Relaxed structures: Cmcm HfSi2(021) on Im-3m V(100)

3 cells of HfSi2(021) on 10 of V(100), with [11-2] along [011]; the film is strained by +1.8% and −2.1% in the plane and +0.5% along its normal. The learned potential PET-MAD placed the film on the substrate, for up to three pairs of terminations. DFT then relaxed up to 6 Å on each side of the interface, with the rest of the substrate held and the rest of the film rigid, and the same atoms of each slab alone.

The interface (24 Hf, 48 Si and 80 V atoms), relaxed in r2SCAN+rVV10:
152
Lattice="-5.9578 5.9578 0 -8.9367 -5.9578 0 0 0 38.4" pbc="T T F"
V -7.45 -4.476 7.357
V -10.429 -1.497 7.357
V -7.45 -1.497 7.357
V -4.471 -1.497 7.357
V -10.429 1.482 7.357
V -7.45 1.482 7.357
V -4.471 1.482 7.357
V -1.492 1.482 7.357
V -7.45 4.461 7.357
V -4.471 4.461 7.357
V -8.937 -2.984 8.693
V -5.959 -2.984 8.693
V -11.916 -0.006 8.693
V -8.937 -0.006 8.693
V -5.959 -0.006 8.693
V -2.98 -0.006 8.693
V -8.937 2.973 8.693
V -5.959 2.973 8.693
V -2.98 2.973 8.693
V -5.959 5.952 8.693
V -7.448 -4.471 10.192
V -10.427 -1.492 10.192
V -7.448 -1.492 10.192
V -4.469 -1.492 10.192
V -10.427 1.487 10.192
V -7.448 1.487 10.192
V -4.469 1.487 10.192
V -1.49 1.487 10.192
V -7.448 4.466 10.192
V -4.469 4.466 10.192
V -8.937 -2.981 11.717
V -5.958 -2.981 11.717
V -11.916 -0.002 11.717
V -8.937 -0.002 11.717
V -5.958 -0.002 11.717
V -2.979 -0.002 11.717
V -8.937 2.977 11.717
V -5.958 2.977 11.717
V -2.979 2.977 11.717
V -5.958 5.956 11.717
V -7.448 -4.471 13.139
V -13.389 -1.503 13.177
V -10.425 -1.489 13.191
V -7.466 -1.494 13.178
V -4.478 -1.492 13.157
V -10.424 1.485 13.157
V -7.446 1.488 13.185
V -4.47 1.489 13.198
V -1.505 1.49 13.158
V -7.446 4.472 13.167
V -5.981 -3.019 14.624
V -0.013 0.013 14.649
V -8.945 2.977 14.64
V -11.902 -2.967 14.712
V -8.953 -2.96 14.69
V -5.937 -0.066 14.7
V -11.904 -0.047 14.668
V -8.921 0.005 14.703
V -2.992 0.027 14.655
V -5.957 2.978 14.71
V -7.486 -4.535 16.087
V -10.453 -4.371 16.149
V -4.456 -1.572 16.112
V -10.399 1.332 16.135
V -7.394 1.404 16.105
V -7.53 4.47 16.139
V -10.361 -1.468 16.246
V -7.375 -1.503 16.209
V -4.488 1.554 16.203
V -4.535 4.443 16.182
V -5.974 -3.298 17.401
V -0.132 0.023 17.409
V -8.801 -2.918 17.507
V -8.898 2.73 17.497
V -12.03 -0.199 17.589
V -5.689 -0.159 17.636
V -3.145 0.197 17.56
V -11.829 -2.78 17.656
V -6.337 2.888 17.72
V -8.608 0.225 17.916
Si -7.575 -4.598 18.8
Si -7.63 4.812 18.819
Si -4.567 -2.089 18.854
Si -4.423 1.867 18.896
Si -10.041 -1.484 19.007
Si -6.728 0.658 19.563
Hf -5.138 4.708 19.92
Hf -10.137 -4.206 19.961
Hf -7.165 -2.08 20.029
Hf -11.099 0.95 20
Hf -8.258 2.716 20.254
Hf -4.143 -0.161 20.474
Si -11.583 -1.812 20.827
Si -8.673 0.138 20.918
Si -5.634 2.174 21.046
Si -7.535 -4.843 21.192
Si -4.655 -2.76 21.231
Si -1.524 -0.884 21.242
Si -8.724 -3.035 22.113
Si -5.809 -1.017 22.245
Si -2.641 0.984 22.213
Si -10.607 -0.135 22.513
Si -4.576 3.858 22.536
Si -7.599 1.824 22.673
Hf -9.04 -5.779 23.244
Hf -6.114 -3.792 23.247
Hf -3.102 -1.812 23.27
Hf -11.003 -2.723 23.505
Hf -8.072 -0.777 23.523
Hf -5.032 1.228 23.547
Si -12.481 -0.428 24.185
Si -9.538 1.541 24.187
Si -6.519 3.538 24.198
Si -8.402 -3.515 24.547
Si -5.423 -1.529 24.547
Si -2.444 0.457 24.547
Si -9.587 -1.643 25.494
Si -6.608 0.343 25.494
Si -3.63 2.329 25.494
Si -11.457 1.249 25.838
Si -8.478 3.235 25.838
Si -5.499 5.22 25.838
Hf -9.949 -4.409 26.509
Hf -6.97 -2.424 26.509
Hf -3.991 -0.438 26.509
Hf -11.913 -1.348 26.775
Hf -8.934 0.638 26.775
Hf -5.955 2.624 26.775
Si -13.376 0.933 27.43
Si -10.397 2.919 27.43
Si -7.418 4.904 27.43
Si -9.269 -2.161 27.837
Si -6.29 -0.175 27.837
Si -3.312 1.811 27.837
Si -10.449 -0.306 28.785
Si -7.471 1.68 28.785
Si -4.492 3.666 28.785
Si -9.404 -5.269 29.156
Si -6.425 -3.284 29.156
Si -3.446 -1.298 29.156
Hf -10.881 -2.955 29.828
Hf -7.903 -0.969 29.828
Hf -4.924 1.017 29.828
Hf -12.811 0.048 29.982
Hf -9.832 2.034 29.982
Hf -6.853 4.02 29.982
Si -8.292 -3.701 30.684
Si -5.313 -1.716 30.684
Si -2.334 0.27 30.684
Si -10.349 -0.457 31.11
Si -7.37 1.529 31.11
Si -4.391 3.515 31.11

The strained slab of Cmcm HfSi2(021) alone (24 Hf and 48 Si atoms), relaxed in r2SCAN+rVV10:
72
Lattice="-5.9578 5.9578 0 -8.9367 -5.9578 0 0 0 25.6" pbc="T T F"
Si -7.657 -4.655 6.71
Si -4.678 -2.669 6.71
Si -1.699 -0.683 6.71
Si -9.72 -1.413 7.099
Si -6.741 0.573 7.099
Si -3.762 2.559 7.099
Hf -11.157 0.793 7.841
Hf -8.178 2.779 7.841
Hf -5.199 4.765 7.841
Hf -10.084 -4.153 7.974
Hf -7.105 -2.167 7.974
Hf -4.126 -0.181 7.974
Si -11.565 -1.838 8.649
Si -8.586 0.148 8.649
Si -5.607 2.134 8.649
Si -7.568 -4.78 9.024
Si -4.59 -2.794 9.024
Si -1.611 -0.808 9.024
Si -8.735 -2.948 9.965
Si -5.756 -0.962 9.965
Si -2.777 1.024 9.965
Si -10.576 -0.108 10.364
Si -7.597 1.878 10.364
Si -4.618 3.864 10.364
Hf -9.069 -5.764 11.027
Hf -6.09 -3.779 11.027
Hf -3.111 -1.793 11.027
Hf -11.022 -2.706 11.323
Hf -8.043 -0.721 11.323
Hf -5.064 1.265 11.323
Si -12.491 -0.424 11.961
Si -9.512 1.562 11.961
Si -6.533 3.548 11.961
Si -8.406 -3.494 12.327
Si -5.427 -1.508 12.327
Si -2.449 0.478 12.327
Si -9.591 -1.622 13.274
Si -6.613 0.364 13.274
Si -3.634 2.35 13.274
Si -11.461 1.27 13.618
Si -8.482 3.256 13.618
Si -5.503 5.242 13.618
Hf -9.953 -4.388 14.289
Hf -6.975 -2.402 14.289
Hf -3.996 -0.416 14.289
Hf -11.917 -1.327 14.555
Hf -8.938 0.659 14.555
Hf -5.959 2.645 14.555
Si -13.38 0.954 15.21
Si -10.401 2.94 15.21
Si -7.423 4.926 15.21
Si -9.274 -2.14 15.617
Si -6.295 -0.154 15.617
Si -3.316 1.832 15.617
Si -10.454 -0.285 16.565
Si -7.475 1.701 16.565
Si -4.496 3.687 16.565
Si -9.408 -5.248 16.936
Si -6.43 -3.262 16.936
Si -3.451 -1.276 16.936
Hf -10.886 -2.933 17.608
Hf -7.907 -0.947 17.608
Hf -4.928 1.039 17.608
Hf -12.815 0.069 17.762
Hf -9.836 2.055 17.762
Hf -6.857 4.041 17.762
Si -8.296 -3.68 18.464
Si -5.317 -1.694 18.464
Si -2.338 0.292 18.464
Si -10.353 -0.435 18.89
Si -7.375 1.551 18.89
Si -4.396 3.537 18.89
